Relaxed crystal structures

K4Ca3(CO3)5 (P-62m), relaxed in r2SCAN:
{"group": "P-62m", "cell": {"a": 9.544, "c": 5.189}, "sites": [["K", "1b", 0, 0, 0.5], ["K", "3f", 0.6969, 0, 0], ["Ca", "3g", 0.4145, 0, 0.5], ["C", "3f", 0.2947, 0, 0], ["C", "2d", "1/3", "2/3", 0.5], ["O", "3f", 0.4299, 0, 0], ["O", "6i", 0.2273, 0, 0.2139], ["O", "6k", 0.5184, 0.3021, 0.5]]}

Li4Ca3(CO3)5 (C2), relaxed in r2SCAN:
{"group": "C2", "cell": {"a": 8.459, "b": 4.934, "c": 14.678, "beta": 101.01}, "sites": [["Ca", "4c", 0.8698, 0.5, 0.1029], ["Ca", "2b", 0, 0.1185, 0.5], ["Li", "4c", 0.7578, 0.0043, 0.2424], ["Li", "4c", 0.8065, 0.5987, 0.3578], ["C", "2a", 0, -0.0036, 0], ["C", "4c", 0.0766, -0.0098, 0.2047], ["C", "4c", 0.1567, 0.6153, 0.3996], ["O", "2a", 0, 0.2574, 0], ["O", "4c", 0.8678, 0.8658, -0.0027], ["O", "4c", 0.0782, 0.7311, 0.1993], ["O", "4c", 0.9434, 0.1184, 0.1957], ["O", "4c", 0.2126, 0.1207, 0.2175], ["O", "4c", 0.1733, 0.8697, 0.4189], ["O", "4c", 0.0255, 0.4918, 0.4023], ["O", "4c", 0.2793, 0.4863, 0.379]]}

Li4Ca3(CO3)5 (R32), relaxed in r2SCAN:
{"group": "R32", "cell": {"a": 4.886, "c": 45.193}, "sites": [["Ca", "6c", 0, 0, 0.6995], ["Ca", "3b", 0, 0, 0.5], ["Li", "6c", 0, 0, 0.4117], ["Li", "6c", 0, 0, 0.787], ["C", "3a", 0, 0, 0], ["C", "6c", 0, 0, 0.0657], ["C", "6c", 0, 0, 0.1336], ["O", "9d", 0.2629, 0, 0], ["O", "18f", 0.2615, 0.265, 0.0654], ["O", "18f", 0.2658, 0.2609, 0.1338]]}
